Relaxed crystal structures

FeSe (Pnma), relaxed in r2SCAN:
{"group": "Pnma", "cell": {"a": 6.195, "b": 3.584, "c": 6.155}, "sites": [["Fe", "4c", 0.0123, 0.25, 0.1814], ["Se", "4c", 0.216, 0.25, 0.5866]]}

Fe2GeSe4 (P-42m), relaxed in r2SCAN:
{"group": "P-42m", "cell": {"a": 5.539, "c": 5.446}, "sites": [["Ge", "1a", 0, 0, 0], ["Fe", "2f", 0.5, 0, 0.5], ["Se", "4n", 0.2584, 0.2584, 0.2418]]}

CuFeSe2 (Fmm2), relaxed in r2SCAN:
{"group": "Fmm2", "cell": {"a": 7.803, "b": 7.833, "c": 11.058}, "sites": [["Cu", "4a", 0, 0, 0], ["Cu", "4a", 0, 0, 0.237], ["Fe", "8b", 0.25, 0.25, -0.0051], ["Se", "8d", 0.2615, 0, 0.1219], ["Se", "8c", 0, 0.2527, 0.8702]]}

Fe2GeSe4 (Pmn21), relaxed in r2SCAN:
{"group": "Pmn2_1", "cell": {"a": 7.873, "b": 6.744, "c": 6.432}, "sites": [["Ge", "2a", 0, 0.8203, 0], ["Fe", "4b", 0.2437, 0.3342, -0.0069], ["Se", "2a", 0, 0.8239, 0.3754], ["Se", "2a", 0, 0.1533, 0.8625], ["Se", "4b", 0.2415, 0.3238, 0.3726]]}

Fe2GeSe5 (C2), relaxed in r2SCAN:
{"group": "C2", "cell": {"a": 12.574, "b": 5.504, "c": 8.338, "beta": 134.84}, "sites": [["Ge", "2a", 0, 0, 0], ["Fe", "4c", 0.0973, 0.5294, 0.4012], ["Se", "4c", 0.1962, 0.2808, 0.2884], ["Se", "4c", 0.8999, 0.7869, 0.1104], ["Se", "2b", 0, 0.2982, 0.5]]}

Fe2GeSe5 (C2), relaxed in BEEF-vdW:
{"group": "C2", "cell": {"a": 12.751, "b": 5.557, "c": 8.445, "beta": 134.68}, "sites": [["Ge", "2a", 0, 0, 0], ["Fe", "4c", 0.099, 0.5321, 0.4042], ["Se", "4c", 0.1961, 0.2832, 0.2905], ["Se", "4c", 0.9013, 0.7849, 0.1145], ["Se", "2b", 0, 0.3057, 0.5]]}

Fe2Se3 (Cc), relaxed in BEEF-vdW:
{"group": "Cc", "cell": {"a": 6.65, "b": 11.727, "c": 6.721, "beta": 108.12}, "sites": [["Fe", "4a", 0.0158, 0.9122, 0.001], ["Fe", "4a", 0, 0.2484, -0.0017], ["Se", "4a", 0.3791, 0.9082, 0.1249], ["Se", "4a", 0.3756, 0.5745, 0.1209], ["Se", "4a", 0.3742, 0.2419, 0.1166]]}

Fe2Ge2Se7 (C2), relaxed in r2SCAN:
{"group": "C2", "cell": {"a": 11.794, "b": 5.726, "c": 8.736, "beta": 101.62}, "sites": [["Ge", "4c", 0.0656, 0.5, 0.7082], ["Fe", "4c", 0.2166, 0.4781, 0.1461], ["Se", "4c", 0.1378, 0.2326, 0.9238], ["Se", "4c", 0.2137, 0.7287, 0.6433], ["Se", "4c", 0.0783, 0.7304, 0.2169], ["Se", "2b", 0, 0.2333, 0.5]]}
